Relaxed structures: Fm-3m Mg2Si(111) on Fm-3m CaF2(111)

3 cells of Mg2Si(111) on 4 of CaF2(111), with [11-2] along [10-1]; the film is strained by −0.9% and −0.9% in the plane and +0.5% along its normal. The learned potential PET-MAD placed the film on the substrate, for up to three pairs of terminations. DFT then relaxed up to 6 Å on each side of the interface, with the rest of the substrate held and the rest of the film rigid, and the same atoms of each slab alone.

The strained slab of Fm-3m Mg2Si(111) alone (42 Mg and 21 Si atoms), relaxed in r2SCAN+rVV10:
63
Lattice="7.6747 0 0 -3.8374 6.6465 0 0 0 38.4" pbc="T T F"
Mg 4.483 1.138 7.449
Mg 0.646 3.353 7.449
Mg -3.192 5.569 7.449
Si -0.633 1.138 8.151
Si 3.204 3.354 8.151
Si -0.633 5.569 8.151
Mg 1.925 1.138 9.136
Mg -1.913 3.353 9.136
Mg 1.925 5.569 9.136
Mg -0.634 1.138 10.936
Mg 3.203 3.353 10.936
Mg -0.634 5.569 10.936
Si 1.924 1.138 11.868
Si -1.913 3.353 11.868
Si 1.924 5.569 11.868
Mg 4.482 1.138 12.785
Mg 0.645 3.353 12.785
Mg -3.192 5.569 12.785
Mg 1.925 1.138 14.612
Mg -1.913 3.354 14.612
Mg 1.925 5.569 14.612
Si 4.483 1.138 15.533
Si 0.646 3.354 15.533
Si -3.191 5.569 15.533
Mg -0.634 1.138 16.455
Mg 3.203 3.353 16.455
Mg -0.634 5.569 16.455
Mg 4.483 1.138 18.282
Mg 0.646 3.354 18.282
Mg -3.192 5.569 18.282
Si -0.633 1.138 19.203
Si 3.204 3.354 19.203
Si -0.633 5.569 19.203
Mg 1.924 1.138 20.125
Mg -1.913 3.353 20.125
Mg 1.924 5.569 20.125
Mg -0.634 1.138 21.952
Mg 3.204 3.354 21.952
Mg -0.634 5.569 21.952
Si 1.925 1.138 22.873
Si -1.912 3.354 22.873
Si 1.925 5.569 22.873
Mg 4.482 1.138 23.795
Mg 0.645 3.353 23.795
Mg -3.192 5.569 23.795
Mg 1.925 1.138 25.622
Mg -1.913 3.354 25.622
Mg 1.925 5.569 25.622
Si 4.483 1.139 26.524
Si 0.646 3.354 26.524
Si -3.192 5.57 26.524
Mg -0.634 1.138 27.463
Mg 3.204 3.353 27.463
Mg -0.634 5.569 27.463
Mg 4.482 1.137 29.243
Mg 0.645 3.352 29.243
Mg -3.192 5.568 29.243
Si -0.635 1.136 30.237
Si 3.202 3.352 30.237
Si -0.635 5.567 30.237
Mg 1.921 1.138 30.944
Mg -1.916 3.353 30.944
Mg 1.921 5.569 30.944
